Relaxed crystal structures

Mg2Sn2AsP3 (C2), relaxed in r2SCAN+rVV10:
{"group": "C2", "cell": {"a": 12.981, "b": 5.911, "c": 5.949, "beta": 117.08}, "sites": [["Mg", "4c", 0.129, 0, 0.871], ["Sn", "4c", 0.1257, 0.4899, 0.3791], ["As", "2a", 0, 0.7481, 0], ["P", "2b", 0, 0.2456, 0.5], ["P", "4c", 0.2496, 0.2421, 0.2555]]}

Rb2Mg2Te3 (C2/c), relaxed in r2SCAN+rVV10:
{"group": "C2/c", "cell": {"a": 18.169, "b": 16.341, "c": 7.782, "beta": 114.98}, "sites": [["Rb", "4e", 0, 0.0613, 0.25], ["Rb", "4e", 0, 0.7884, 0.25], ["Rb", "8f", 0.1015, 0.411, 0.5692], ["Mg", "8f", 0.194, 0.2324, 0.2615], ["Mg", "8f", 0.2243, 0.0762, 0.7977], ["Te", "8f", 0.1148, 0.3733, 0.0723], ["Te", "8f", 0.1458, 0.2054, 0.5559], ["Te", "8f", 0.169, 0.0743, 0.0874]]}

Rb2Mg2Te3 (Pnma), relaxed in r2SCAN+rVV10:
{"group": "Pnma", "cell": {"a": 9.109, "b": 12.51, "c": 8.958}, "sites": [["Rb", "4b", 0, 0, 0.5], ["Rb", "4c", 0.3408, 0.25, 0.5734], ["Mg", "8d", 0.1254, 0.0715, 0.1533], ["Te", "8d", 0.1565, 0.0492, 0.8417], ["Te", "4c", 0.0334, 0.25, 0.3013]]}
